Relaxed surfaces of CaTi2VSb4 (Fmmm)

Miller indices refer to the conventional cell with roughly a = 5.8 Å, b = 10.1 Å, c = 24.1 Å. A slab's termination, or an adsorbate's site, needn't be the most stable one. Unless it was free, the lattice is the bulk crystal's, which may come from another functional.

A (001) slab (2 Ca, 8 Sb, 4 Ti and 2 V atoms), relaxed in r2SCAN:
16
Lattice="5.7746 0 0 2.8566 5.0186 0 0 0 24.5336" pbc="T T F"
Ca 0 0 7.609
Sb 2.888 1.679 7.791
Sb 5.743 3.339 7.791
Ti 2.887 0 10.042
Ti 1.428 2.509 10.042
V 4.316 2.509 10.014
Sb 0 0 10.694
Sb 2.932 1.705 12.267
Sb 5.699 3.314 12.267
Sb 0 0 13.844
Ti 2.887 0 14.491
Ti 1.428 2.509 14.491
V 4.316 2.509 14.519
Sb 2.888 1.679 16.741
Sb 5.743 3.339 16.741
Ca 0 0 16.927

A (111) slab (6 Ca, 24 Sb, 12 Ti and 6 V atoms), relaxed in r2SCAN:
48
Lattice="5.7746 0 0 1.459 12.402 0 0 0 29.1197" pbc="T T F"
Sb 2.94 2.837 7.543
Ti 5.918 3.075 7.775
Sb 1.469 8.687 8.053
Ca 2.929 5.817 8.276
Sb 0.121 0.562 8.598
Sb 4.348 8.427 9.315
Ti 5.909 10.696 9.353
V 2.82 10.652 9.459
Sb 5.863 5.051 9.665
V 1.436 2.639 10.066
Ti 4.373 2.662 10.072
Sb 2.861 0.329 10.314
Ca 1.475 7.728 11.182
Sb 2.837 4.667 11.299
Ti 4.339 10.172 11.656
Sb 1.445 10.82 11.864
Sb 5.769 1.566 12.399
Ti 2.883 2.185 12.53
Sb 4.416 7.695 12.898
Ca 5.764 4.664 13.029
Sb 4.357 12.058 13.725
Ti 2.897 9.686 14.144
V 5.779 9.743 14.152
Sb 1.372 7.386 14.459
Sb 2.944 4 14.661
V 4.311 1.643 14.967
Ti 1.419 1.701 14.976
Sb 1.418 11.731 15.394
Ca 4.326 6.723 16.091
Sb 5.674 3.691 16.222
Ti 1.433 9.201 16.59
Sb 4.322 9.821 16.721
Sb 2.87 0.566 17.256
Ti 5.751 1.215 17.463
Sb 1.478 6.72 17.82
Ca 2.84 3.658 17.937
Sb 1.454 11.058 18.806
Ti 5.717 8.725 19.048
V 2.879 8.748 19.054
Sb 4.227 6.336 19.454
V 1.495 0.735 19.66
Ti 4.181 0.69 19.767
Sb 5.742 2.96 19.805
Sb 4.194 10.825 20.522
Ca 1.386 5.569 20.843
Sb 2.846 2.699 21.066
Ti 4.172 8.312 21.345
Sb 1.375 8.549 21.576

A (011) slab (6 Ca, 24 Sb, 12 Ti and 6 V atoms), relaxed in r2SCAN:
48
Lattice="5.8053 0 0 0 13.1314 0 0 0 29.3089" pbc="T T F"
Sb 0 3.181 7.836
Sb 2.903 9.61 8.385
V 0 9.415 8.589
Sb 2.903 3.6 9.017
Sb 0 12.006 9.049
Ti 1.384 1.32 9.407
Ti 4.421 1.32 9.407
Ca 2.903 6.821 9.676
Ca 0 4.445 10.745
Sb 0 7.666 10.666
Sb 2.903 12.523 10.659
Ti 1.439 10.133 10.836
Ti 4.366 10.133 10.836
V 2.903 2.088 11.499
Sb 0 1.517 11.845
Sb 2.903 4.717 12.183
Sb 2.903 8.459 12.522
Sb 0 11.648 12.9
V 2.903 11.118 13.104
Sb 2.903 0.621 13.796
Ti 1.454 3.043 13.875
Ti 4.351 3.043 13.875
Sb 0 5.404 13.879
Ca 0 8.689 14.047
Ca 2.903 6.341 15.26
Sb 2.903 9.624 15.428
Ti 1.448 11.985 15.431
Ti 4.357 11.985 15.431
Sb 0 1.276 15.512
V 0 3.91 16.203
Sb 2.903 3.381 16.406
Sb 0 6.569 16.786
Sb 0 10.312 17.124
Sb 2.903 0.379 17.461
V 0 12.94 17.809
Ti 1.463 4.895 18.472
Ti 4.342 4.895 18.472
Sb 0 2.505 18.647
Sb 2.903 7.362 18.643
Ca 2.903 10.583 18.562
Ca 0 8.208 19.631
Ti 1.519 0.577 19.9
Ti 4.286 0.577 19.9
Sb 2.903 3.022 20.258
Sb 0 11.428 20.291
V 2.903 5.613 20.719
Sb 0 5.418 20.923
Sb 2.903 11.848 21.471

A (131) slab (8 Ca, 32 Sb, 16 Ti and 8 V atoms), relaxed in r2SCAN:
64
Lattice="10.0374 0 0 2.5182 12.231 0 0 0 25.9697" pbc="T T F"
V 2.217 2.223 7.67
Ti 7.632 2.333 7.741
Sb 5.668 8.021 7.936
Sb 9.402 7.825 8.138
Ca 2.586 7.528 8.282
Sb 5.996 12.198 8.337
Sb 9.139 12.17 8.37
Ti 7.578 9.799 8.496
Sb 2.486 10.632 8.718
Sb 3.206 4.39 8.785
Sb 9.98 1.508 8.981
Ti 5.017 2.299 8.979
Sb 6.777 4.494 9.033
Ca 10.061 4.74 9.334
Ti 5.014 9.912 9.811
V 10.059 9.937 9.858
V 7.477 1.944 10.288
Ti 2.478 2.013 10.396
Ca 7.517 7.14 10.885
Sb 10.792 7.48 10.933
Sb 4.242 7.508 11.064
Sb 7.511 10.256 11.34
Ti 2.509 9.628 11.413
Sb 4.195 11.878 11.604
Sb 10.836 11.895 11.564
Sb 5.007 1.291 11.676
Ti 10.047 1.9 11.887
Sb 8.273 4.072 11.941
Ca 4.967 4.442 11.876
Sb 1.708 4.083 12.14
Ti 10.029 9.439 12.717
V 4.98 9.516 12.743
V 2.503 1.693 13.227
Ti 7.492 1.769 13.252
Sb 5.775 7.125 13.83
Sb 9.248 7.137 14.029
Ca 2.516 6.767 14.094
Ti 7.474 9.308 14.083
Sb 2.477 9.918 14.294
Sb 9.203 11.544 14.405
Sb 5.806 11.561 14.366
Sb 10.01 0.952 14.629
Ti 4.974 1.58 14.556
Sb 3.241 3.701 14.905
Sb 6.729 3.729 15.037
Ca 10.004 4.069 15.085
Ti 5.005 9.196 15.574
V 10.044 9.264 15.682
V 7.462 1.271 16.111
Ti 2.47 1.297 16.158
Ca 7.459 6.469 16.636
Sb 10.744 6.714 16.937
Ti 2.467 8.91 16.991
Sb 7.541 9.701 16.99
Sb 4.277 6.818 17.184
Sb 4.998 0.577 17.252
Ti 9.943 1.41 17.474
Sb 4.005 11.243 17.633
Sb 10.901 11.27 17.6
Ca 4.897 3.68 17.687
Sb 8.119 3.384 17.832
Sb 1.816 3.188 18.033
Ti 9.89 8.875 18.229
V 5.265 8.985 18.3

A (110) slab (10 Ca, 40 Sb, 20 Ti and 10 V atoms), relaxed in r2SCAN:
80
Lattice="5.7746 0 0 0 24.291 0 0 0 26.6978" pbc="T T F"
Sb 0.251 0 7.251
Sb 5.746 4.433 7.573
Sb 5.746 19.858 7.573
Ti 4.462 2.119 8.383
Ca 1.46 7.216 8.429
Sb 1.456 10.364 8.375
Sb 1.456 13.926 8.375
Ca 1.46 17.075 8.43
Ti 4.462 22.172 8.383
Ti 4.406 9.918 8.52
Ti 4.406 14.373 8.52
V 1.293 2.217 8.574
V 1.293 22.074 8.574
Sb 2.89 4.399 8.8
Sb 2.89 19.892 8.799
Sb 2.799 0 8.966
Sb 4.395 7.635 9.925
Sb 4.395 16.656 9.925
Sb 4.351 12.146 10.008
Ti 2.831 2.259 10.792
V 5.745 9.932 10.844
V 5.745 14.359 10.844
Ti 2.831 22.032 10.792
Sb 5.721 1.586 10.891
Ca 0.003 4.727 10.866
Ti 2.887 9.868 10.87
Ti 2.887 14.423 10.87
Ca 0.003 19.564 10.866
Sb 5.721 22.705 10.891
Sb 1.352 7.68 11.632
Sb 1.352 16.611 11.632
Sb 1.41 12.146 11.652
Sb 2.868 0 12.453
Sb 2.949 4.435 12.517
Sb 2.948 19.856 12.517
V 4.316 2.167 13.349
Ti 1.428 2.25 13.349
Ca 4.316 7.336 13.349
Ti 1.428 9.864 13.349
Sb 4.316 10.497 13.349
Sb 4.316 13.794 13.349
Ti 1.428 14.427 13.349
Ca 4.316 16.955 13.349
Ti 1.428 22.041 13.349
V 4.316 22.124 13.349
Sb 5.763 0 14.245
Sb 5.683 4.435 14.181
Sb 5.683 19.856 14.18
Sb 1.446 12.146 15.046
Sb 1.504 7.68 15.066
Sb 1.504 16.611 15.066
Sb 2.91 1.586 15.807
Ca 2.853 4.727 15.832
Ti 5.744 9.868 15.828
Ti 5.744 14.423 15.828
Ca 2.854 19.564 15.832
Sb 2.91 22.705 15.807
Ti 0.026 2.259 15.906
V 2.886 9.932 15.854
V 2.886 14.359 15.854
Ti 0.026 22.032 15.906
Sb 4.28 12.146 16.69
Sb 4.236 7.635 16.773
Sb 4.236 16.656 16.773
Sb 0.058 0 17.732
Sb 5.741 4.399 17.898
Sb 5.741 19.892 17.899
V 1.563 2.217 18.123
V 1.563 22.074 18.123
Ti 4.225 9.918 18.178
Ti 4.225 14.373 18.178
Ti 4.169 2.119 18.315
Ca 1.397 7.216 18.268
Sb 1.401 10.364 18.323
Sb 1.401 13.926 18.323
Ca 1.397 17.075 18.268
Ti 4.169 22.172 18.315
Sb 2.885 4.433 19.125
Sb 2.885 19.858 19.125
Sb 2.605 0 19.447

A (021) slab (10 Ca, 40 Sb, 20 Ti and 10 V atoms), relaxed in r2SCAN:
80
Lattice="5.8053 0 0 2.9027 24.7987 0 0 0 28.3674" pbc="T T F"
Sb 5.805 3.884 7.916
Sb 2.903 24.241 8.075
Ca 2.903 16.883 8.727
V 5.805 13.76 8.785
Ti 1.36 1.703 9.02
Ti 4.445 1.703 9.02
Sb 2.903 13.561 9.024
Sb 2.903 4.048 9.136
Sb 2.903 20.06 9.28
Sb 2.903 10.439 9.636
Sb 5.805 16.365 9.616
V 5.805 9.998 9.679
Ti 4.277 22.428 9.714
Ti 7.334 22.428 9.714
Sb 5.805 24.6 10.191
Ca 2.903 7.279 10.272
Sb 5.805 20.247 10.622
Ca 5.805 4.697 10.998
Sb 5.805 12.307 11.009
Ti 4.328 14.7 11.334
Ti 7.282 14.7 11.334
V 2.903 2.249 11.367
Sb 5.805 7.849 11.352
Sb 5.805 1.622 11.523
Sb 2.903 16.993 11.851
V 5.805 22.677 12.133
Sb 2.903 23.296 12.061
Ti 1.464 10.171 12.198
Ti 4.342 10.171 12.198
Sb 2.903 4.715 12.444
Sb 2.903 12.594 12.57
Ca 2.903 20.173 12.573
Ca 5.805 17.636 13.164
Sb 2.903 0.347 13.327
Sb 2.903 8.206 13.489
Ti 1.454 2.741 13.79
Ti 4.352 2.741 13.79
V 2.903 15.073 13.806
Sb 5.805 14.575 13.867
Sb 5.805 20.742 14.02
Sb 5.805 5.062 14.343
Sb 5.805 11.228 14.501
V 2.903 10.731 14.562
Ti 4.352 23.063 14.574
Ti 7.259 23.063 14.574
Sb 2.903 17.598 14.878
Sb 5.805 0.659 15.036
Ca 5.805 8.167 15.205
Ca 2.903 5.632 15.79
Sb 2.903 13.209 15.799
Sb 2.903 21.09 15.919
V 5.805 3.127 16.23
Ti 4.341 15.632 16.169
Ti 7.269 15.632 16.169
Sb 2.903 2.508 16.303
Sb 2.903 8.811 16.516
Sb 5.805 24.183 16.84
Ti 1.476 11.103 17.034
Ti 4.329 11.103 17.034
Sb 5.805 17.956 17.012
V 2.903 23.556 16.996
Sb 5.805 13.497 17.361
Ca 5.805 21.108 17.366
Sb 5.805 5.557 17.742
Ca 2.903 18.526 18.094
Sb 5.805 1.205 18.173
Ti 1.529 3.376 18.649
Ti 4.277 3.376 18.649
Sb 5.805 9.433 18.749
Sb 2.903 15.366 18.731
V 5.805 15.808 18.685
Sb 2.903 5.744 19.084
Sb 2.903 21.758 19.228
Sb 2.903 12.24 19.343
Ti 4.446 24.102 19.343
Ti 7.165 24.102 19.343
Ca 2.903 8.922 19.642
V 5.805 12.036 19.582
Sb 2.903 1.563 20.289
Sb 5.805 21.921 20.447

A (112) slab (10 Ca, 40 Sb, 20 Ti and 10 V atoms), relaxed in r2SCAN with the first 36 atoms held:
80
Lattice="5.7746 0 0 0.0615 26.2831 0 0 0 29.1569" pbc="T T F"
Ca 1.459 7.787 11.757
Sb 2.83 4.752 12.148
Sb 3.006 21.531 12.37
Ca 4.377 18.496 12.762
Sb 0.062 24.811 12.868
Sb 1.507 13.455 13.017
Ti 0.031 11.068 13.116
V 2.918 11.111 13.098
Ti 2.949 24.209 13.116
Sb 4.289 8.739 13.216
Sb 0.088 5.361 13.622
V 1.459 2.989 13.739
Ti 4.346 3.032 13.722
Ti 1.49 16.174 13.722
Sb 2.87 0.645 13.82
Sb 4.377 15.572 13.97
Ca 0.062 21.887 14.076
Sb 1.433 18.852 14.467
Sb 1.547 9.348 14.689
Ca 2.918 6.313 15.081
Sb 4.377 12.627 15.187
Sb 0.048 1.272 15.337
Ti 1.49 12.026 15.435
V 1.521 25.211 15.417
Ti 4.408 25.168 15.435
Sb 2.892 22.839 15.535
Sb 4.465 19.461 15.941
Ti 0.031 3.99 16.041
Ti 2.949 17.132 16.041
Sb 1.472 14.745 16.139
V 0.062 17.089 16.058
Sb 2.918 3.389 16.289
Ca 4.377 9.704 16.395
Sb 5.748 6.668 16.786
Sb 0.149 23.448 17.009
Ca 1.521 20.413 17.4
Sb 5.768 2.956 7.623
Sb 2.888 22.631 8.334
Ti 5.688 22.447 8.602
Sb 2.822 3.475 8.816
Sb 5.7 25.07 8.966
Ti 1.318 1.155 9.239
V 4.393 1.263 9.326
Ca 2.904 19.833 9.596
Sb 4.364 16.946 9.887
Ca 5.701 4.246 10.508
Sb 1.441 10.551 10.61
Sb 2.977 25.608 10.556
Sb 5.745 20.855 10.824
Ti 1.459 23.274 10.794
V 4.394 23.297 10.777
Ti 4.242 10.263 10.923
Sb 1.486 17.444 11.078
Sb 4.266 12.86 11.293
Ti 2.881 2.066 11.414
Ti 5.72 15.208 11.534
V 3.001 15.272 11.629
Sb 0.004 1.439 11.739
Sb 2.914 0.478 17.418
V 5.753 12.928 17.528
Ti 3.034 12.992 17.623
Ti 0.099 26.134 17.743
Sb 4.488 15.34 17.865
Sb 1.494 10.756 18.079
Ti 4.513 17.937 18.234
Sb 3.008 7.345 18.333
Ti 1.52 4.926 18.362
V 4.36 4.903 18.379
Sb 1.539 17.648 18.547
Sb 5.778 2.591 18.602
Ca 3.052 23.953 18.648
Sb 4.389 11.254 19.27
Ca 0.075 8.367 19.56
V 4.3 0.653 19.83
Ti 1.6 0.761 19.918
Sb 3.054 3.13 20.19
Sb 0.158 24.723 20.34
Ti 3.066 5.753 20.554
Sb 0.091 5.569 20.822
Sb 2.986 25.243 21.533

A (012) slab (6 Ca, 24 Sb, 12 Ti and 6 V atoms), relaxed in r2SCAN:
48
Lattice="5.8053 0 0 2.9027 15.7225 0 0 0 29.7698" pbc="T T F"
Sb 5.805 1.699 7.715
Sb 2.903 2.524 8.734
Ti 1.392 0.423 9.774
Ti 4.413 0.423 9.774
Ca 5.805 3.809 10.047
Sb 2.903 13.699 10.143
Sb 5.805 11.169 10.203
V 2.903 11.079 10.458
Sb 2.903 4.557 11.422
V 2.903 1.81 11.549
Sb 5.805 14.666 11.541
Sb 5.805 1.348 12.022
Ca 5.805 8.916 12.312
Ti 4.335 12.413 12.375
Ti 7.276 12.413 12.375
Sb 5.805 5.625 12.782
Sb 2.903 9.976 12.949
Ti 1.461 3.369 13.527
Ti 4.345 3.369 13.527
Sb 2.903 14.489 13.905
Ca 2.903 6.905 14.004
Sb 2.903 1.022 14.162
V 5.805 14.024 14.307
Sb 5.805 11.311 14.469
Sb 5.805 7.581 15.301
V 5.805 4.868 15.461
Sb 5.805 2.148 15.606
Ca 2.903 11.987 15.765
Sb 2.903 4.403 15.864
Ti 4.345 15.523 16.242
Ti 7.266 15.523 16.242
Sb 2.903 8.916 16.821
Sb 5.805 13.267 16.987
Ti 1.471 6.478 17.394
Ti 4.335 6.478 17.394
Ca 5.805 9.975 17.459
Sb 2.903 1.821 17.746
V 5.805 1.36 18.22
Sb 5.805 4.226 18.228
Sb 2.903 14.335 18.347
V 2.903 7.812 19.313
Sb 2.903 5.193 19.626
Sb 5.805 7.722 19.567
Ca 5.805 15.082 19.722
Ti 1.511 2.746 19.995
Ti 4.295 2.746 19.995
Sb 5.805 0.644 21.034
Sb 2.903 1.47 22.054

A (012) slab (10 Ca, 40 Sb, 20 Ti and 10 V atoms), relaxed in r2SCAN:
80
Lattice="5.8053 0 0 2.9027 15.7225 0 0 0 37.4825" pbc="T T F"
Sb 5.805 1.635 7.71
Sb 2.903 2.47 8.716
Ti 1.392 0.385 9.784
Ti 4.413 0.385 9.784
Ca 5.805 3.769 10.02
Sb 5.805 11.186 10.236
Sb 2.903 13.675 10.203
V 2.903 11.058 10.485
Sb 2.903 4.529 11.371
V 2.903 1.79 11.55
Sb 5.805 14.639 11.557
Sb 5.805 1.329 12.022
Ca 5.805 8.934 12.316
Ti 4.337 12.398 12.438
Ti 7.273 12.398 12.438
Sb 5.805 5.628 12.726
Sb 2.903 9.949 12.957
Ti 1.463 3.37 13.491
Ti 4.342 3.37 13.491
Ca 2.903 6.83 13.879
Sb 2.903 14.476 13.964
Sb 2.903 1.032 14.18
V 5.805 14.044 14.312
Sb 5.805 11.322 14.55
Sb 5.805 7.624 15.268
V 5.805 4.886 15.388
Sb 5.805 2.145 15.56
Sb 2.903 4.401 15.83
Ca 2.903 11.984 15.906
Ti 4.358 15.576 16.294
Ti 7.253 15.576 16.294
Sb 2.903 8.761 16.628
Sb 5.805 13.309 16.976
Ti 1.459 6.494 17.339
Ti 4.346 6.494 17.339
Ca 5.805 10.037 17.655
Sb 2.903 1.93 17.818
Sb 5.805 4.205 18.054
V 5.805 1.478 18.212
Sb 2.903 14.458 18.391
Sb 2.903 10.775 19.091
V 2.903 8.033 19.27
Sb 2.903 5.306 19.429
Sb 5.805 7.581 19.664
Ca 5.805 15.196 19.827
Ti 1.444 3.016 20.143
Ti 4.362 3.016 20.143
Sb 5.805 11.924 20.506
Sb 5.805 0.749 20.855
Ti 4.358 9.656 21.188
Ti 7.253 9.656 21.188
Ca 2.903 13.248 21.576
Sb 5.805 5.109 21.653
Sb 2.903 7.366 21.923
V 2.903 4.624 22.095
Sb 2.903 1.887 22.214
Sb 5.805 13.911 22.933
V 5.805 11.189 23.17
Sb 5.805 8.479 23.301
Sb 2.903 10.758 23.518
Ca 5.805 2.681 23.603
Ti 1.439 6.141 23.991
Ti 4.366 6.141 23.991
Sb 2.903 15.284 24.526
Sb 2.903 3.883 24.756
Ti 4.337 12.834 25.044
Ti 7.273 12.834 25.044
Ca 2.903 0.576 25.168
Sb 2.903 8.182 25.46
V 5.805 7.721 25.932
Sb 5.805 10.593 25.925
Sb 5.805 4.982 26.111
V 2.903 14.174 26.998
Sb 5.805 14.046 27.247
Sb 2.903 11.558 27.279
Ca 2.903 5.741 27.463
Ti 4.295 9.125 27.698
Ti 7.316 9.125 27.698
Sb 5.805 7.04 28.765
Sb 2.903 7.876 29.773

A (133) slab (8 Ca, 32 Sb, 16 Ti and 8 V atoms), relaxed in r2SCAN:
64
Lattice="10.0374 0 0 -2.4828 12.8946 0 0 0 26.374" pbc="T T F"
Sb 4.506 9.192 7.356
Ca 7.551 8.563 7.695
Sb 0.732 8.689 7.701
Ti 2.582 10.648 8.414
Sb 3.482 0.104 8.747
V 2.231 2.458 8.655
Sb 6.643 0.063 8.835
Ti 7.65 2.531 8.767
Sb 7.496 11.421 8.792
V 5.023 10.447 9.737
Ti 0.002 10.458 9.702
Sb -0.04 1.444 9.772
Ti 5.032 2.212 9.958
Ca 2.652 7.463 10.122
Sb 5.809 7.821 10.183
Sb 3.228 4.284 10.266
Sb -0.697 7.756 10.258
Sb 6.817 4.325 10.535
Ca 0.043 4.463 10.863
Ti 7.556 9.778 11.148
Ti 2.492 1.588 11.236
V 7.49 1.561 11.158
Sb 2.509 10.409 11.255
Sb 5.843 11.942 11.845
Sb -0.801 11.922 11.901
Sb 5.007 0.598 12.347
Ti 5.037 9.303 12.382
V -0.032 9.352 12.388
Ti 0.009 1.138 12.682
Sb 0.757 6.797 12.972
Ca 7.529 6.373 13.12
Sb 4.231 6.768 13.11
Sb 8.289 3.217 13.264
Ca 4.99 3.612 13.254
Sb 1.725 3.188 13.402
Ti 2.473 8.848 13.693
V 2.515 0.634 13.987
Ti 7.482 0.683 13.992
Sb 7.512 9.387 14.028
Sb 4.194 10.938 14.53
Sb 0.801 10.958 14.474
Ti -0.01 8.398 15.139
Sb 7.528 12.471 15.119
Ti 4.964 0.208 15.226
V 5.029 8.424 15.216
Ca 2.439 5.522 15.512
Sb 5.703 5.66 15.839
Sb 3.18 2.23 16.116
Sb -0.746 5.7 16.106
Sb 6.711 2.165 16.191
Ca -0.17 2.522 16.252
Ti 7.488 7.773 16.416
Sb 2.523 8.541 16.604
V 5.014 12.433 16.638
Ti -0.002 12.422 16.672
Sb 5.878 9.922 17.54
Ti 4.872 7.455 17.607
Sb -1 9.882 17.629
Sb 2.541 11.459 17.582
V 0.248 7.527 17.719
Ti 7.455 12.233 17.961
Sb 1.751 1.297 18.674
Ca 4.969 1.422 18.679
Sb 8.014 0.794 19.019

A (013) slab (8 Ca, 32 Sb, 16 Ti and 8 V atoms), relaxed in r2SCAN:
64
Lattice="5.8053 0 0 0 19.2822 0 0 0 32.4871" pbc="T T F"
Sb 0 0.615 7.628
Sb 2.903 1.617 8.454
Ca 0 3.165 9.489
Ti 1.391 19.055 9.901
Ti 4.414 19.055 9.901
Sb 2.903 4.147 10.666
Sb 0 16.741 10.772
Sb 2.903 14.274 11.336
V 2.903 1.49 11.36
V 0 14.237 11.605
Sb 0 5.501 11.769
Sb 0 1.136 11.909
Sb 2.903 17.963 11.929
Ca 2.903 6.841 12.621
Ti 1.458 3.422 12.965
Ti 4.347 3.422 12.965
Ti 1.43 15.929 13.214
Ti 4.375 15.929 13.214
Sb 0 8.018 13.842
Ca 2.903 12.482 13.843
Sb 2.903 1.261 14.077
Sb 0 13.653 14.263
Sb 0 18.288 14.292
V 0 5.327 14.516
V 2.903 17.913 14.779
Sb 2.903 9.301 14.916
Sb 2.903 4.899 15.035
Sb 0 2.645 15.23
Sb 2.903 15.279 15.49
Ca 0 10.837 15.882
Ti 1.451 7.229 16.111
Ti 4.354 7.229 16.111
Ti 1.451 0.525 16.376
Ti 4.354 0.525 16.376
Ca 0 16.2 16.604
Sb 2.903 11.757 16.997
Sb 0 5.109 17.256
Sb 2.903 2.855 17.451
Sb 2.903 17.736 17.57
V 2.903 9.123 17.708
V 0 2.427 17.97
Sb 0 8.748 18.194
Sb 0 13.383 18.224
Sb 2.903 6.493 18.409
Ca 2.903 14.554 18.645
Sb 0 19.019 18.644
Ti 1.43 11.106 19.272
Ti 4.375 11.106 19.272
Ti 1.458 4.332 19.522
Ti 4.347 4.332 19.522
Ca 2.903 0.913 19.865
Sb 0 6.618 20.578
Sb 2.903 9.073 20.558
Sb 0 2.253 20.718
V 0 12.799 20.883
V 2.903 6.264 21.126
Sb 2.903 12.761 21.152
Sb 0 10.295 21.715
Sb 2.903 3.606 21.82
Ti 1.391 7.981 22.586
Ti 4.414 7.981 22.586
Ca 0 4.589 22.998
Sb 2.903 6.136 24.032
Sb 0 7.14 24.859

A (100) slab (8 Ca, 32 Sb, 16 Ti and 8 V atoms), relaxed in r2SCAN:
64
Lattice="9.9842 0 0 4.9921 12.1455 0 0 0 26.6306" pbc="T T F"
Ti 2.4 2.179 7.811
Ti 12.576 9.966 7.811
Sb 6.587 0.11 8.63
Sb 8.39 12.036 8.631
Sb 3.364 4.47 8.744
Sb 11.612 7.675 8.745
Sb 6.591 4.327 8.857
Sb 8.385 7.819 8.856
Ca 9.889 4.869 9.02
Ca 5.087 7.276 9.02
Sb 10.003 1.65 9.131
Sb 4.973 10.495 9.131
V 4.928 2.209 9.181
V 10.049 9.936 9.181
Ti 2.517 2.22 10.434
Ti 7.506 2.23 10.373
Ti 7.47 9.915 10.372
Ti 12.459 9.925 10.433
Sb 8.387 4.437 11.845
Ca 4.973 4.755 11.775
Ca 10.003 7.39 11.775
Sb 6.589 7.708 11.845
Sb 8.317 0.004 11.863
Sb 5.011 1.598 11.896
V 9.983 2.189 11.927
Sb 11.554 4.442 11.867
Sb 3.422 7.703 11.867
V 4.993 9.956 11.927
Sb 9.965 10.547 11.896
Sb 6.659 12.142 11.863
Ti 2.505 2.272 13.32
Ti 7.497 2.272 13.31
Ti 7.479 9.873 13.31
Ti 12.471 9.873 13.32
Sb 10.003 1.598 14.734
V 4.991 2.189 14.704
V 9.985 9.956 14.704
Sb 4.973 10.547 14.734
Sb 3.325 0.004 14.767
Sb 3.394 4.437 14.786
Sb 6.562 4.442 14.764
Sb 8.414 7.703 14.764
Sb 11.582 7.708 14.785
Sb 11.651 12.142 14.767
Ca 9.965 4.755 14.856
Ca 5.01 7.39 14.856
Ti 7.509 2.22 16.197
Ti 7.467 9.925 16.197
Ti 2.514 2.23 16.258
Ti 12.462 9.915 16.258
V 9.92 2.209 17.45
V 5.057 9.936 17.45
Sb 5.011 1.65 17.5
Sb 9.965 10.495 17.5
Ca 4.897 4.869 17.611
Ca 10.079 7.276 17.61
Sb 11.583 4.327 17.774
Sb 3.393 7.819 17.775
Sb 8.356 4.47 17.886
Sb 6.62 7.675 17.886
Sb 1.595 0.11 18
Sb 13.382 12.036 18
Ti 7.392 2.179 18.82
Ti 7.584 9.966 18.82
